Relaxed point defects in PbCaAlNbO6 (R3)

Each is one defect in a periodic cell, named by the atoms that it adds and removes. Nearby atoms may have rearranged, and its site needn't be the most stable one. Unless it was free, the lattice is the bulk crystal's, which may come from another functional.

N in place of one O atom (Al6Ca6NNb6O35Pb6, charge -1), loosely relaxed in r2SCAN:
60
Lattice="-2.7433 1.5838 -8.9291 -5.4866 -6.3353 -4.4645 -8.2298 4.7515 0" pbc="T T T"
O -7.926 -3.268 -12.311
O -12.488 -0.497 -12.313
Ca -10.936 -3.186 -12.188
Nb -13.705 -1.581 -11.144
Nb -8.262 -1.476 -11.08
Pb -8.218 -4.683 -10.104
O -6.69 -2.272 -10.053
O -9.553 -2.637 -10.028
O -12.189 -2.225 -10.019
O -13.898 0.036 -10.009
Pb -10.939 0.005 -10.022
N -8.427 0.043 -10.009
Pb -5.542 0.006 -10.018
O -12.259 2.195 -9.977
O -9.465 2.585 -9.98
Al -10.972 -3.167 -8.902
Al -5.483 -3.172 -8.905
Al -8.231 1.611 -8.884
Al -2.746 1.582 -8.909
O -6.985 -3.699 -7.857
Ca -13.744 -1.566 -7.75
O -10.634 -1.617 -7.838
Ca -8.213 -1.575 -7.777
O -5.215 -1.63 -7.826
O -12.54 0.544 -7.82
O -7.053 0.563 -7.78
O -9.737 1.11 -7.81
O -4.246 1.053 -7.836
O -7.907 3.121 -7.799
Ca -10.995 3.175 -7.751
O -9.792 5.257 -7.838
Nb -8.234 -4.741 -6.692
Nb -10.976 0.007 -6.683
Nb -5.482 -0.014 -6.664
O -6.716 -5.388 -5.569
Pb -10.968 -3.168 -5.56
O -8.434 -3.091 -5.592
O -12.277 -1.013 -5.574
O -3.957 -0.642 -5.567
O -11.17 1.629 -5.555
Pb -5.491 -3.202 -5.456
O -6.774 -0.985 -5.503
O -9.453 -0.618 -5.549
Pb -8.23 1.585 -5.55
O -5.7 1.605 -5.515
O -9.518 3.765 -5.52
Al -8.237 -1.579 -4.437
Al -2.742 -1.58 -4.446
O -7.092 -2.666 -3.387
O -4.24 -2.121 -3.426
O -9.801 2.122 -3.356
O -6.989 2.687 -3.361
O -2.472 -0.062 -3.338
Ca -11.046 0.037 -3.253
O -7.903 -0.043 -3.335
Ca -5.47 0.001 -3.313
O -4.328 2.123 -3.348
Nb -8.236 1.599 -2.206
O -8.453 3.229 -1.093
O -4.029 0.633 -1.033

N in place of one O atom (Al6Ca6NNb6O35Pb6, charge +1), loosely relaxed in r2SCAN:
60
Lattice="-2.7433 1.5838 -8.9291 -5.4866 -6.3353 -4.4645 -8.2298 4.7515 0" pbc="T T T"
O -7.904 -3.237 -12.316
O -12.4 -0.475 -12.209
Nb -13.738 -1.543 -11.154
Nb -8.28 -1.594 -11.133
O -9.558 -2.692 -10.084
O -12.209 1.956 -10.067
O -6.746 -2.195 -9.962
N -8.805 0.035 -9.993
Pb -5.487 0.013 -10.022
O -14.004 0.058 -10.033
O -12.099 -1.98 -9.932
O -9.494 2.646 -9.926
Pb -10.992 0.015 -9.8
Al -5.498 -3.194 -8.904
Al -10.944 -3.141 -8.905
Al -8.285 1.616 -8.865
Al -2.763 1.576 -8.909
O -12.436 0.46 -7.983
O -5.167 -1.656 -7.857
O -10.549 -1.566 -7.859
O -7.07 0.525 -7.86
O -9.733 5.308 -7.874
O -6.923 -3.76 -7.79
Ca -8.166 -1.632 -7.773
Ca -13.762 -1.537 -7.76
O -4.201 1.018 -7.788
O -7.86 3.131 -7.756
Ca -11.003 3.239 -7.781
O -9.775 1.176 -7.739
Ca -5.451 3.144 -7.731
Nb -5.507 -0.025 -6.68
Nb -10.953 0.001 -6.593
O -12.371 -1.015 -5.66
Pb -10.957 -3.175 -5.558
O -8.469 -3.131 -5.56
O -6.828 -1.016 -5.579
Pb -8.231 1.573 -5.589
O -5.75 1.641 -5.57
O -6.801 -5.421 -5.482
Pb -5.545 -3.196 -5.492
O -4.005 -0.678 -5.533
O -9.496 -0.649 -5.473
Pb -2.791 1.559 -5.549
O -9.505 3.753 -5.522
O -11.215 1.58 -5.45
Al -8.214 -1.597 -4.407
Al -2.759 -1.595 -4.406
O -7.021 -2.705 -3.467
O -7.848 -0.039 -3.352
O -4.307 2.148 -3.375
O -6.968 2.717 -3.362
O -4.241 -2.094 -3.293
O -2.476 -0.061 -3.345
Ca -5.459 -0.019 -3.26
O -9.796 2.125 -3.303
Ca -10.974 0.023 -3.206
Nb -8.177 1.603 -2.258
Nb -2.774 1.573 -2.202
O -4.144 0.55 -1.127
O -8.496 3.161 -1.041

N in place of one O atom (Al6Ca6NNb6O35Pb6, atomic moments summing to 0.8 μB), loosely relaxed in r2SCAN:
60
Lattice="-2.7433 1.5838 -8.9291 -5.4866 -6.3353 -4.4645 -8.2298 4.7515 0" pbc="T T T"
O -7.899 -3.238 -12.33
O -12.449 -0.484 -12.272
Nb -13.715 -1.569 -11.145
Nb -8.256 -1.57 -11.139
O -9.55 -2.655 -10.067
Pb -8.235 -4.747 -10.049
O -12.159 -2.162 -10.004
O -6.716 -2.229 -10.03
O -13.926 0.045 -10.013
Pb -10.964 0.013 -9.986
N -8.537 0.035 -9.979
Pb -5.481 0.007 -10.033
O -12.252 2.126 -10.014
O -9.468 2.609 -9.966
Al -10.966 -3.157 -8.908
Al -5.487 -3.17 -8.911
Al -8.25 1.631 -8.871
Al -2.746 1.584 -8.91
O -10.608 -1.593 -7.858
O -12.511 0.54 -7.86
O -6.972 -3.71 -7.839
Ca -8.197 -1.583 -7.783
O -5.213 -1.62 -7.846
O -7.061 0.568 -7.807
O -4.229 1.062 -7.811
O -9.741 1.155 -7.769
O -7.881 3.14 -7.797
Ca -11.011 3.197 -7.766
O -9.772 5.286 -7.842
Ca -13.739 -1.55 -7.742
Ca -5.472 3.155 -7.724
Nb -10.966 0.008 -6.674
Nb -5.498 -0.007 -6.678
Pb -10.964 -3.157 -5.562
O -8.438 -3.118 -5.562
O -12.306 -1.024 -5.617
O -3.971 -0.66 -5.566
Pb -8.244 1.578 -5.569
O -6.74 -5.405 -5.549
Pb -5.502 -3.191 -5.514
O -6.787 -0.994 -5.528
O -9.462 -0.629 -5.531
O -11.192 1.593 -5.495
O -5.711 1.609 -5.523
O -9.523 3.758 -5.537
Al -8.225 -1.582 -4.431
Al -2.747 -1.59 -4.434
O -7.057 -2.674 -3.399
O -4.241 -2.1 -3.362
O -2.465 -0.054 -3.352
O -4.316 2.141 -3.361
O -6.983 2.7 -3.352
Ca -10.985 0.032 -3.263
O -7.887 -0.042 -3.34
Ca -5.466 -0.002 -3.301
O -9.794 2.136 -3.334
Nb -8.204 1.592 -2.223
Nb -2.759 1.591 -2.218
O -4.074 0.591 -1.088
O -8.474 3.199 -1.06
